Relaxed structures from a DFT study of B at the Σ13 (431)[-111] symmetric tilt grain boundary in bcc Mo

They can include metastable forms and reference structures, such as a clean host or a free molecule. Learned potentials proposed many of the starting structures, and made any amorphous part.

A periodic cell (BMo160), relaxed in r2SCAN with the first 24 atoms held:
161
Lattice="10.9146 0 0 -4.5478 9.2756 0 0 0 25.2111" pbc="T T T"
Mo 1.447 1.663 0.618
Mo 4.175 1.663 0.618
Mo 6.904 1.663 0.618
Mo 9.633 1.663 0.618
Mo -2.049 4.208 0.898
Mo 0.68 4.208 0.898
Mo 3.409 4.208 0.898
Mo 6.138 4.208 0.898
Mo -2.865 6.838 1.715
Mo -0.137 6.838 1.715
Mo 2.592 6.838 1.715
Mo 5.321 6.838 1.715
Mo -0.591 2.2 23.496
Mo 2.138 2.2 23.496
Mo 4.866 2.2 23.496
Mo 7.595 2.2 23.496
Mo -4.323 8.845 24.313
Mo -1.594 8.845 24.313
Mo 1.135 8.845 24.313
Mo 3.864 8.845 24.313
Mo -0.827 6.301 24.593
Mo 1.902 6.301 24.593
Mo 4.63 6.301 24.593
Mo 7.359 6.301 24.593
Mo -3.892 9.241 2.326
Mo -1.163 9.241 2.326
Mo 1.566 9.242 2.325
Mo 4.293 9.241 2.327
Mo -0.264 2.514 2.938
Mo 2.466 2.513 2.94
Mo 5.194 2.514 2.939
Mo 7.922 2.514 2.939
Mo -1.123 4.972 3.452
Mo 1.609 4.972 3.45
Mo 4.337 4.972 3.452
Mo 7.063 4.972 3.452
Mo -2.055 7.476 4.155
Mo 0.676 7.472 4.152
Mo 3.405 7.477 4.157
Mo 6.133 7.475 4.156
Mo 1.582 0.703 4.769
Mo 4.314 0.7 4.771
Mo 7.042 0.701 4.774
Mo 9.769 0.703 4.77
Mo 0.661 3.2 5.367
Mo 3.394 3.201 5.368
Mo 6.121 3.203 5.37
Mo 8.846 3.203 5.369
Mo -0.221 5.688 5.952
Mo 2.513 5.688 5.957
Mo 5.236 5.691 5.965
Mo 7.964 5.689 5.964
Mo -3.887 8.204 6.633
Mo -1.153 8.201 6.625
Mo 1.574 8.2 6.625
Mo 4.305 8.202 6.634
Mo -0.218 1.409 7.227
Mo 2.519 1.407 7.224
Mo 5.248 1.407 7.229
Mo 7.977 1.416 7.227
Mo -1.142 3.9 7.814
Mo 1.591 3.9 7.809
Mo 4.337 3.9 7.819
Mo 7.049 3.911 7.826
Mo -2.06 6.413 8.429
Mo 0.665 6.405 8.405
Mo 3.394 6.405 8.431
Mo 6.128 6.423 8.44
Mo -2.974 8.924 9.131
Mo -0.258 8.899 9.151
Mo 2.468 8.905 9.152
Mo 5.211 8.939 9.152
Mo 0.729 2.11 9.662
Mo 3.454 2.099 9.659
Mo 6.195 2.107 9.675
Mo 8.903 2.102 9.677
Mo -0.209 4.622 10.232
Mo 2.567 4.617 10.237
Mo 5.261 4.655 10.271
Mo 7.985 4.675 10.256
Mo 1.307 6.84 10.912
Mo -1.312 7.069 10.9
Mo 4.185 7.068 10.854
Mo 6.94 7.072 10.886
B 2.556 8.536 11.309
Mo -0.096 0.448 11.695
Mo 2.531 0.435 11.716
Mo 5.241 0.412 11.685
Mo 1.761 2.988 11.994
Mo 4.471 2.984 11.992
Mo 7.19 3.034 12.003
Mo -0.951 3.052 12
Mo 8.267 0.683 12.349
Mo -3.311 7.608 13.23
Mo -0.582 7.607 13.233
Mo 2.137 7.58 13.231
Mo 4.898 7.591 13.213
Mo 0.204 5.072 13.536
Mo 2.932 5.058 13.523
Mo 5.658 5.071 13.535
Mo 8.387 5.079 13.526
Mo 3.774 2.441 14.333
Mo 1.036 2.452 14.33
Mo 6.492 2.459 14.336
Mo 9.235 2.487 14.346
Mo 2.038 0.043 14.936
Mo 4.784 0.033 14.939
Mo 10.227 0.044 14.922
Mo 7.506 0.034 14.962
Mo -1.585 6.77 15.562
Mo 1.143 6.764 15.573
Mo 3.874 6.762 15.554
Mo 6.604 6.768 15.559
Mo -0.719 4.308 16.083
Mo 2.013 4.301 16.077
Mo 4.736 4.304 16.079
Mo 7.464 4.308 16.079
Mo 0.213 1.8 16.776
Mo 2.941 1.798 16.77
Mo 5.669 1.797 16.78
Mo 8.399 1.801 16.781
Mo -3.424 8.575 17.384
Mo -0.696 8.574 17.388
Mo 2.032 8.569 17.397
Mo 4.766 8.574 17.384
Mo -2.503 6.072 17.993
Mo 0.227 6.064 17.992
Mo 2.959 6.068 17.995
Mo 5.684 6.071 17.99
Mo -1.618 3.581 18.585
Mo 1.113 3.577 18.583
Mo 3.84 3.579 18.584
Mo 6.567 3.58 18.584
Mo 10.232 1.067 19.25
Mo 2.047 1.067 19.251
Mo 4.773 1.069 19.25
Mo 7.505 1.066 19.253
Mo -1.621 7.857 19.84
Mo 1.108 7.857 19.84
Mo 3.839 7.854 19.843
Mo 6.565 7.857 19.842
Mo -0.698 5.352 20.445
Mo 2.031 5.352 20.444
Mo 4.76 5.352 20.445
Mo 7.487 5.351 20.444
Mo 0.219 2.847 21.057
Mo 2.948 2.847 21.057
Mo 5.675 2.847 21.058
Mo 8.404 2.847 21.058
Mo 1.149 0.341 21.759
Mo 3.878 0.339 21.761
Mo 6.606 0.341 21.76
Mo 9.336 0.342 21.761
Mo -2.542 7.158 22.272
Mo 0.186 7.158 22.273
Mo 2.915 7.158 22.271
Mo 5.644 7.158 22.273
Mo -1.621 4.608 22.885
Mo 1.109 4.606 22.887
Mo 3.836 4.608 22.887
Mo 6.565 4.607 22.886

A periodic cell (BMo160), relaxed in r2SCAN with the first 24 atoms held:
161
Lattice="10.9146 0 0 -4.5478 9.2756 0 0 0 25.2111" pbc="T T T"
Mo 1.447 1.663 0.618
Mo 4.175 1.663 0.618
Mo 6.904 1.663 0.618
Mo 9.633 1.663 0.618
Mo -2.049 4.208 0.898
Mo 0.68 4.208 0.898
Mo 3.409 4.208 0.898
Mo 6.138 4.208 0.898
Mo -2.865 6.838 1.715
Mo -0.137 6.838 1.715
Mo 2.592 6.838 1.715
Mo 5.321 6.838 1.715
Mo -0.591 2.2 23.496
Mo 2.138 2.2 23.496
Mo 4.866 2.2 23.496
Mo 7.595 2.2 23.496
Mo -4.323 8.845 24.313
Mo -1.594 8.845 24.313
Mo 1.135 8.845 24.313
Mo 3.864 8.845 24.313
Mo -0.827 6.301 24.593
Mo 1.902 6.301 24.593
Mo 4.63 6.301 24.593
Mo 7.359 6.301 24.593
Mo -3.895 9.243 2.322
Mo -1.167 9.243 2.323
Mo 1.561 9.243 2.327
Mo 4.29 9.245 2.324
Mo -0.268 2.519 2.935
Mo 2.462 2.517 2.937
Mo 5.19 2.518 2.938
Mo 7.916 2.518 2.936
Mo -1.127 4.979 3.449
Mo 1.604 4.978 3.45
Mo 7.058 4.978 3.449
Mo 4.331 4.974 3.451
Mo 6.128 7.48 4.149
Mo -2.057 7.484 4.154
Mo 0.671 7.482 4.153
Mo 3.398 7.479 4.155
Mo 1.58 0.709 4.762
Mo 4.305 0.71 4.771
Mo 7.029 0.71 4.771
Mo 9.76 0.707 4.76
Mo 0.653 3.218 5.36
Mo 3.385 3.211 5.371
Mo 6.109 3.21 5.371
Mo 8.834 3.218 5.359
Mo -0.226 5.704 5.959
Mo 2.505 5.702 5.961
Mo 5.229 5.697 5.963
Mo 7.954 5.703 5.956
Mo -3.893 8.207 6.619
Mo -1.158 8.21 6.627
Mo 1.565 8.214 6.634
Mo 4.295 8.208 6.623
Mo -0.243 1.427 7.178
Mo 2.502 1.431 7.218
Mo 5.224 1.42 7.24
Mo 7.959 1.424 7.218
Mo -1.166 3.949 7.8
Mo 4.316 3.922 7.827
Mo 7.035 3.918 7.822
Mo 1.594 3.953 7.809
Mo -2.06 6.424 8.434
Mo 0.673 6.434 8.438
Mo 3.402 6.427 8.441
Mo 6.126 6.423 8.425
Mo -3.007 8.925 9.089
Mo 2.482 8.924 9.132
Mo 5.196 8.928 9.128
Mo -0.253 8.925 9.152
Mo 0.594 2.229 9.527
Mo 3.427 2.085 9.7
Mo 6.173 2.112 9.67
Mo 8.875 2.113 9.654
Mo -0.231 4.697 10.297
Mo 2.524 4.67 10.277
Mo 5.252 4.665 10.269
Mo 7.983 4.653 10.263
B 1.804 0.982 10.812
Mo 6.94 7.031 10.886
Mo -1.261 7.084 10.853
Mo 1.498 7.078 10.885
Mo 4.219 7.076 10.883
Mo -0.136 0.389 11.665
Mo 5.408 0.416 11.711
Mo 8.018 0.424 11.726
Mo 1.728 2.929 11.967
Mo -0.987 2.952 11.99
Mo 4.517 3.014 12.02
Mo 7.217 2.963 12.001
Mo 2.899 0.551 12.545
Mo -3.304 7.545 13.221
Mo -0.547 7.523 13.221
Mo 2.189 7.563 13.226
Mo 4.917 7.568 13.225
Mo 0.234 5.011 13.537
Mo 2.95 5.038 13.52
Mo 5.673 5.031 13.542
Mo 8.411 5.03 13.524
Mo 1.049 2.437 14.342
Mo 6.512 2.422 14.341
Mo 9.243 2.418 14.336
Mo 3.792 2.448 14.356
Mo 7.513 0.009 14.935
Mo 10.245 0.008 14.937
Mo -2.505 9.261 15
Mo 0.264 9.27 14.952
Mo -1.567 6.73 15.566
Mo 1.168 6.732 15.561
Mo 3.891 6.741 15.567
Mo 6.621 6.735 15.563
Mo -0.708 4.277 16.087
Mo 2.024 4.279 16.084
Mo 4.755 4.286 16.09
Mo 7.484 4.275 16.081
Mo 0.221 1.775 16.787
Mo 2.955 1.773 16.788
Mo 5.684 1.775 16.781
Mo 8.409 1.772 16.776
Mo -3.418 8.545 17.402
Mo -0.675 8.547 17.395
Mo 2.051 8.548 17.395
Mo 4.774 8.551 17.388
Mo -2.488 6.047 18
Mo 0.24 6.047 17.994
Mo 5.696 6.042 17.994
Mo 2.966 6.05 17.997
Mo -1.608 3.56 18.588
Mo 1.122 3.561 18.589
Mo 3.85 3.562 18.59
Mo 6.582 3.558 18.589
Mo 4.785 1.049 19.254
Mo 2.057 1.051 19.259
Mo 7.513 1.05 19.254
Mo 10.238 1.054 19.254
Mo -1.61 7.839 19.848
Mo 1.117 7.841 19.847
Mo 3.846 7.841 19.844
Mo 6.574 7.843 19.843
Mo -0.691 5.338 20.448
Mo 2.038 5.338 20.447
Mo 4.767 5.339 20.447
Mo 7.495 5.338 20.446
Mo 0.223 2.836 21.06
Mo 2.954 2.836 21.061
Mo 5.682 2.837 21.06
Mo 8.412 2.836 21.059
Mo 1.153 0.333 21.762
Mo 3.882 0.334 21.764
Mo 6.611 0.332 21.763
Mo 9.339 0.331 21.765
Mo 5.647 7.15 22.275
Mo -2.539 7.151 22.273
Mo 0.191 7.151 22.275
Mo 2.919 7.151 22.273
Mo -1.617 4.603 22.889
Mo 1.113 4.603 22.887
Mo 3.841 4.603 22.889
Mo 6.571 4.602 22.888

A periodic cell (BMo160), relaxed in r2SCAN with the first 24 atoms held:
161
Lattice="10.9146 0 0 -4.5478 9.2756 0 0 0 25.2111" pbc="T T T"
Mo 1.447 1.663 0.618
Mo 4.175 1.663 0.618
Mo 6.904 1.663 0.618
Mo 9.633 1.663 0.618
Mo -2.049 4.208 0.898
Mo 0.68 4.208 0.898
Mo 3.409 4.208 0.898
Mo 6.138 4.208 0.898
Mo -2.865 6.838 1.715
Mo -0.137 6.838 1.715
Mo 2.592 6.838 1.715
Mo 5.321 6.838 1.715
Mo -0.591 2.2 23.496
Mo 2.138 2.2 23.496
Mo 4.866 2.2 23.496
Mo 7.595 2.2 23.496
Mo -4.323 8.845 24.313
Mo -1.594 8.845 24.313
Mo 1.135 8.845 24.313
Mo 3.864 8.845 24.313
Mo -0.827 6.301 24.593
Mo 1.902 6.301 24.593
Mo 4.63 6.301 24.593
Mo 7.359 6.301 24.593
Mo -3.888 9.241 2.323
Mo -1.156 9.241 2.322
Mo 1.573 9.242 2.324
Mo 4.3 9.241 2.326
Mo -0.259 2.515 2.939
Mo 2.472 2.517 2.937
Mo 5.203 2.517 2.938
Mo 7.928 2.516 2.938
Mo -1.113 4.972 3.451
Mo 1.615 4.973 3.451
Mo 4.343 4.973 3.454
Mo 7.074 4.973 3.453
Mo -2.04 7.473 4.146
Mo 0.696 7.471 4.143
Mo 3.416 7.476 4.154
Mo 6.141 7.473 4.151
Mo 1.598 0.705 4.76
Mo 4.332 0.706 4.762
Mo 7.056 0.703 4.772
Mo 9.776 0.707 4.769
Mo 0.673 3.207 5.37
Mo 3.405 3.212 5.366
Mo 6.136 3.205 5.375
Mo 8.862 3.201 5.378
Mo -0.198 5.687 5.958
Mo 2.526 5.696 5.965
Mo 5.25 5.689 5.964
Mo 7.988 5.685 5.959
Mo -3.873 8.192 6.588
Mo -1.098 8.192 6.584
Mo 1.603 8.207 6.633
Mo 4.321 8.207 6.636
Mo -0.191 1.411 7.229
Mo 2.546 1.439 7.198
Mo 5.269 1.419 7.222
Mo 7.997 1.412 7.244
Mo -1.112 3.898 7.837
Mo 1.614 3.92 7.822
Mo 4.338 3.923 7.828
Mo 7.069 3.909 7.838
Mo -2.015 6.39 8.42
Mo 0.703 6.417 8.434
Mo 3.427 6.43 8.444
Mo 6.153 6.422 8.427
Mo -2.806 8.859 8.926
Mo -0.188 8.927 9.141
Mo 2.499 8.929 9.165
Mo 5.241 8.927 9.17
Mo 0.722 2.08 9.694
Mo 3.458 2.112 9.655
Mo 6.185 2.116 9.669
Mo 8.917 2.107 9.713
Mo -0.183 4.676 10.256
Mo 2.54 4.663 10.267
Mo 5.259 4.668 10.274
Mo 7.982 4.665 10.264
B 0.577 0.025 10.604
Mo -1.233 7.061 10.87
Mo 1.487 7.067 10.899
Mo 4.195 7.051 10.917
Mo 6.917 7.094 10.877
Mo 2.507 0.43 11.68
Mo 5.245 0.431 11.719
Mo 7.921 0.449 11.773
Mo 1.734 3.019 12.01
Mo 4.439 2.962 11.985
Mo 7.163 2.998 12.002
Mo -1.037 3.085 12.025
Mo -0.29 0.643 12.368
Mo -3.341 7.599 13.234
Mo -0.602 7.618 13.22
Mo 2.131 7.596 13.247
Mo 4.815 7.556 13.271
Mo 2.888 5.035 13.529
Mo 5.622 5.049 13.518
Mo 0.172 5.081 13.546
Mo 8.345 5.083 13.553
Mo 3.732 2.435 14.33
Mo 6.461 2.433 14.332
Mo 0.999 2.464 14.346
Mo 9.17 2.477 14.356
Mo 1.995 0.041 14.924
Mo 4.738 0.033 14.944
Mo 7.474 0.035 14.95
Mo 10.179 0.023 15.002
Mo -1.613 6.767 15.56
Mo 1.117 6.764 15.565
Mo 3.849 6.751 15.578
Mo 6.573 6.757 15.571
Mo -0.748 4.309 16.088
Mo 1.983 4.3 16.085
Mo 4.712 4.291 16.081
Mo 7.43 4.304 16.088
Mo 0.179 1.797 16.789
Mo 2.909 1.793 16.776
Mo 5.64 1.791 16.778
Mo 8.363 1.795 16.793
Mo -3.444 8.569 17.395
Mo -0.723 8.572 17.387
Mo 2.006 8.567 17.395
Mo 4.733 8.563 17.409
Mo -2.523 6.068 17.997
Mo 0.203 6.067 17.997
Mo 2.931 6.057 17.997
Mo 5.663 6.062 18.003
Mo -1.64 3.579 18.59
Mo 1.089 3.577 18.589
Mo 3.82 3.572 18.587
Mo 6.547 3.577 18.59
Mo 2.028 1.064 19.255
Mo 4.755 1.064 19.255
Mo 7.481 1.066 19.258
Mo 10.215 1.065 19.26
Mo -1.637 7.854 19.846
Mo 1.09 7.852 19.843
Mo 3.819 7.854 19.846
Mo 6.551 7.852 19.848
Mo -0.713 5.349 20.448
Mo 2.016 5.349 20.446
Mo 4.744 5.349 20.448
Mo 7.474 5.349 20.449
Mo 0.207 2.846 21.06
Mo 2.935 2.845 21.059
Mo 5.664 2.846 21.059
Mo 8.392 2.845 21.061
Mo 1.139 0.339 21.763
Mo 3.868 0.338 21.762
Mo 6.596 0.338 21.764
Mo 9.325 0.338 21.763
Mo -2.55 7.156 22.274
Mo 0.179 7.156 22.274
Mo 2.906 7.156 22.275
Mo 5.635 7.156 22.275
Mo -1.627 4.607 22.889
Mo 1.102 4.607 22.889
Mo 3.83 4.607 22.888
Mo 6.558 4.606 22.888

A periodic cell (BMo159), relaxed in r2SCAN with the first 24 atoms held:
160
Lattice="10.9146 0 0 -4.5478 9.2756 0 0 0 25.2111" pbc="T T T"
Mo 1.447 1.663 0.618
Mo 4.175 1.663 0.618
Mo 6.904 1.663 0.618
Mo 9.633 1.663 0.618
Mo -2.049 4.208 0.898
Mo 0.68 4.208 0.898
Mo 3.409 4.208 0.898
Mo 6.138 4.208 0.898
Mo -2.865 6.838 1.715
Mo -0.137 6.838 1.715
Mo 2.592 6.838 1.715
Mo 5.321 6.838 1.715
Mo -0.591 2.2 23.496
Mo 2.138 2.2 23.496
Mo 4.866 2.2 23.496
Mo 7.595 2.2 23.496
Mo -4.323 8.845 24.313
Mo -1.594 8.845 24.313
Mo 1.135 8.845 24.313
Mo 3.864 8.845 24.313
Mo -0.827 6.301 24.593
Mo 1.902 6.301 24.593
Mo 4.63 6.301 24.593
Mo 7.359 6.301 24.593
Mo -3.881 9.25 2.343
Mo -1.153 9.252 2.341
Mo 1.576 9.252 2.341
Mo 4.306 9.251 2.341
Mo -0.245 2.529 2.952
Mo 2.483 2.528 2.954
Mo 5.213 2.531 2.954
Mo 7.94 2.531 2.954
Mo -1.097 4.989 3.467
Mo 1.634 4.991 3.47
Mo 4.362 4.989 3.469
Mo 7.088 4.991 3.469
Mo -2.03 7.5 4.174
Mo 0.699 7.499 4.167
Mo 3.431 7.499 4.171
Mo 6.158 7.495 4.175
Mo 1.616 0.729 4.798
Mo 4.347 0.729 4.797
Mo 7.074 0.733 4.797
Mo 9.8 0.733 4.799
Mo 0.699 3.23 5.401
Mo 3.429 3.229 5.401
Mo 6.157 3.231 5.406
Mo 8.886 3.236 5.399
Mo -0.181 5.722 5.97
Mo 2.552 5.72 5.975
Mo 5.277 5.724 5.994
Mo 8.011 5.725 5.989
Mo 1.629 8.253 6.65
Mo -3.838 8.245 6.666
Mo -1.104 8.242 6.662
Mo 4.351 8.25 6.66
Mo 2.578 1.444 7.277
Mo -0.163 1.458 7.27
Mo 5.302 1.45 7.274
Mo 8.02 1.459 7.275
Mo 4.382 3.948 7.87
Mo -1.07 3.97 7.866
Mo 1.657 3.954 7.862
Mo 7.112 3.963 7.866
Mo 0.746 6.467 8.416
Mo 3.446 6.476 8.447
Mo -1.978 6.479 8.466
Mo 6.193 6.476 8.46
Mo -2.909 8.977 9.192
Mo -0.145 8.954 9.218
Mo 2.535 8.95 9.248
Mo 5.26 8.995 9.197
Mo 3.509 2.139 9.708
Mo 6.254 2.138 9.735
Mo 0.787 2.17 9.704
Mo 8.975 2.174 9.715
Mo 5.312 4.717 10.278
Mo -0.077 4.796 10.324
Mo 2.589 4.763 10.318
Mo 8.074 4.754 10.287
B 1.77 6.991 10.346
Mo 4.161 7.112 10.823
Mo 6.997 7.137 10.859
Mo -1.059 7.165 10.88
Mo -0.106 0.508 11.801
Mo 2.6 0.471 11.828
Mo 5.369 0.517 11.973
Mo 1.783 3.029 12.01
Mo 4.496 3.019 12.008
Mo -0.936 3.067 11.997
Mo 7.226 3.079 11.993
Mo 8.129 0.596 12.056
Mo 1.892 7.314 12.603
Mo 4.808 7.535 13.137
Mo -3.362 7.531 13.206
Mo -0.702 7.493 13.278
Mo 2.869 5.002 13.541
Mo 0.127 4.968 13.608
Mo 5.602 5 13.567
Mo 8.321 4.997 13.58
Mo 0.999 2.381 14.308
Mo 3.735 2.38 14.315
Mo 6.455 2.375 14.285
Mo 9.18 2.374 14.293
Mo 2.829 9.195 14.724
Mo 0.164 9.227 14.855
Mo 5.59 9.245 14.851
Mo -2.587 9.259 14.909
Mo 3.762 6.732 15.446
Mo 1.101 6.71 15.497
Mo 6.527 6.721 15.53
Mo -1.663 6.713 15.58
Mo -0.764 4.238 16.079
Mo 1.965 4.243 16.076
Mo 4.692 4.249 16.056
Mo 7.421 4.24 16.066
Mo 0.146 1.738 16.746
Mo 2.893 1.736 16.74
Mo 5.628 1.726 16.728
Mo 8.336 1.732 16.728
Mo 1.98 8.52 17.316
Mo 4.687 8.529 17.318
Mo -3.491 8.532 17.36
Mo -0.745 8.521 17.357
Mo 5.621 6.03 17.947
Mo -2.555 6.022 17.973
Mo 0.185 6.023 17.969
Mo 2.906 6.029 17.951
Mo -1.659 3.534 18.569
Mo 1.074 3.534 18.565
Mo 3.803 3.534 18.563
Mo 6.527 3.531 18.56
Mo 2.009 1.03 19.229
Mo 4.74 1.029 19.223
Mo 7.464 1.027 19.217
Mo 10.187 1.028 19.222
Mo -1.654 7.826 19.818
Mo 1.078 7.827 19.809
Mo 3.799 7.826 19.809
Mo 6.522 7.825 19.812
Mo -0.728 5.325 20.428
Mo 2.001 5.327 20.421
Mo 4.727 5.325 20.42
Mo 7.453 5.328 20.424
Mo 0.197 2.824 21.044
Mo 2.926 2.824 21.041
Mo 5.654 2.823 21.041
Mo 8.381 2.822 21.04
Mo 1.128 0.324 21.747
Mo 6.586 0.323 21.745
Mo 9.313 0.323 21.748
Mo 3.859 0.322 21.75
Mo -2.562 7.144 22.259
Mo 0.169 7.143 22.258
Mo 2.896 7.142 22.255
Mo 5.624 7.145 22.257
Mo -1.633 4.602 22.873
Mo 1.097 4.6 22.877
Mo 3.823 4.602 22.871
Mo 6.552 4.601 22.871

A periodic cell (BMo160), relaxed in r2SCAN with the first 24 atoms held:
161
Lattice="10.9146 0 0 -4.5478 9.2756 0 0 0 25.2111" pbc="T T T"
Mo 1.447 1.663 0.618
Mo 4.175 1.663 0.618
Mo 6.904 1.663 0.618
Mo 9.633 1.663 0.618
Mo -2.049 4.208 0.898
Mo 0.68 4.208 0.898
Mo 3.409 4.208 0.898
Mo 6.138 4.208 0.898
Mo -2.865 6.838 1.715
Mo -0.137 6.838 1.715
Mo 2.592 6.838 1.715
Mo 5.321 6.838 1.715
Mo -0.591 2.2 23.496
Mo 2.138 2.2 23.496
Mo 4.866 2.2 23.496
Mo 7.595 2.2 23.496
Mo -4.323 8.845 24.313
Mo -1.594 8.845 24.313
Mo 1.135 8.845 24.313
Mo 3.864 8.845 24.313
Mo -0.827 6.301 24.593
Mo 1.902 6.301 24.593
Mo 4.63 6.301 24.593
Mo 7.359 6.301 24.593
Mo -3.894 9.236 2.324
Mo -1.165 9.236 2.324
Mo 1.562 9.236 2.326
Mo 4.291 9.235 2.322
Mo -0.274 2.504 2.939
Mo 2.456 2.505 2.939
Mo 5.184 2.506 2.938
Mo 7.912 2.506 2.938
Mo -1.132 4.96 3.45
Mo 4.325 4.961 3.449
Mo 1.596 4.96 3.45
Mo 7.054 4.962 3.451
Mo -2.058 7.458 4.152
Mo 0.668 7.457 4.154
Mo 3.397 7.457 4.152
Mo 6.125 7.459 4.153
Mo 1.57 0.684 4.763
Mo 4.299 0.685 4.766
Mo 7.027 0.684 4.763
Mo 9.755 0.685 4.765
Mo 0.645 3.187 5.37
Mo 3.373 3.186 5.37
Mo 6.1 3.187 5.37
Mo 8.829 3.187 5.369
Mo -0.238 5.667 5.965
Mo 2.489 5.666 5.966
Mo 5.216 5.666 5.966
Mo 7.95 5.667 5.963
Mo -3.895 8.168 6.616
Mo -1.168 8.169 6.62
Mo 1.56 8.168 6.623
Mo 4.283 8.171 6.625
Mo -0.241 1.381 7.208
Mo 2.493 1.381 7.215
Mo 5.221 1.384 7.215
Mo 7.943 1.388 7.214
Mo -1.164 3.883 7.827
Mo 1.561 3.884 7.83
Mo 4.287 3.886 7.832
Mo 7.016 3.886 7.826
Mo -2.072 6.373 8.448
Mo 0.654 6.374 8.45
Mo 3.369 6.366 8.448
Mo 6.106 6.369 8.441
Mo -3.005 8.862 9.098
Mo -0.257 8.871 9.109
Mo 2.45 8.88 9.127
Mo 5.161 8.86 9.081
Mo 0.675 2.06 9.631
Mo 3.408 2.075 9.643
Mo 8.851 2.075 9.634
Mo 6.13 2.075 9.65
Mo -0.236 4.587 10.315
Mo 2.471 4.596 10.316
Mo 5.206 4.606 10.294
Mo 7.953 4.603 10.291
Mo -1.247 6.998 10.898
Mo 1.468 7.01 10.901
Mo 4.19 7.006 10.885
Mo 6.929 7.001 10.894
Mo 2.527 0.297 11.538
Mo 10.573 0.293 11.522
Mo 5.203 0.372 11.646
Mo 7.896 0.369 11.651
Mo 1.67 2.761 12.017
Mo -1.029 2.886 12.012
Mo 4.422 2.904 12.002
Mo 7.169 2.919 11.994
B 0.959 0.777 13.206
Mo -0.512 7.647 13.223
Mo 2.204 7.637 13.219
Mo 4.892 7.615 13.211
Mo -3.266 7.739 13.208
Mo -2.481 5.126 13.449
Mo 0.259 5.104 13.444
Mo 2.969 5.098 13.443
Mo 5.726 5.119 13.458
Mo 6.502 2.497 14.344
Mo 3.804 2.521 14.372
Mo 9.204 2.541 14.363
Mo 1.067 2.613 14.462
Mo 4.833 0.083 14.947
Mo 7.557 0.084 14.935
Mo 10.302 0.126 14.873
Mo 2.163 0.096 15.012
Mo -1.54 6.8 15.529
Mo 1.194 6.809 15.547
Mo 3.934 6.822 15.542
Mo 6.65 6.82 15.528
Mo -0.703 4.38 16.086
Mo 2.055 4.392 16.105
Mo 4.775 4.362 16.062
Mo 7.492 4.362 16.062
Mo 0.236 1.847 16.811
Mo 5.708 1.845 16.785
Mo 8.433 1.842 16.777
Mo 2.984 1.865 16.811
Mo -3.39 8.617 17.379
Mo -0.643 8.61 17.4
Mo 2.075 8.615 17.384
Mo 4.798 8.616 17.379
Mo -2.474 6.118 17.984
Mo 0.254 6.116 17.988
Mo 2.992 6.112 17.986
Mo 5.721 6.114 17.985
Mo -1.598 3.624 18.583
Mo 1.136 3.628 18.595
Mo 3.873 3.623 18.589
Mo 6.597 3.621 18.577
Mo 7.529 1.101 19.249
Mo 2.072 1.1 19.254
Mo 4.805 1.099 19.257
Mo 10.257 1.1 19.251
Mo -1.599 7.885 19.841
Mo 1.135 7.885 19.843
Mo 3.863 7.888 19.835
Mo 6.588 7.885 19.838
Mo -0.682 5.38 20.444
Mo 2.051 5.381 20.444
Mo 4.781 5.381 20.441
Mo 7.506 5.379 20.443
Mo 0.232 2.87 21.058
Mo 2.962 2.87 21.061
Mo 5.691 2.869 21.06
Mo 8.418 2.869 21.056
Mo 1.163 0.357 21.759
Mo 3.891 0.357 21.758
Mo 6.621 0.356 21.758
Mo 9.348 0.358 21.756
Mo -2.531 7.173 22.274
Mo 0.197 7.173 22.273
Mo 2.927 7.172 22.275
Mo 5.654 7.172 22.271
Mo -1.615 4.615 22.886
Mo 1.113 4.615 22.887
Mo 3.843 4.614 22.886
Mo 6.571 4.615 22.885
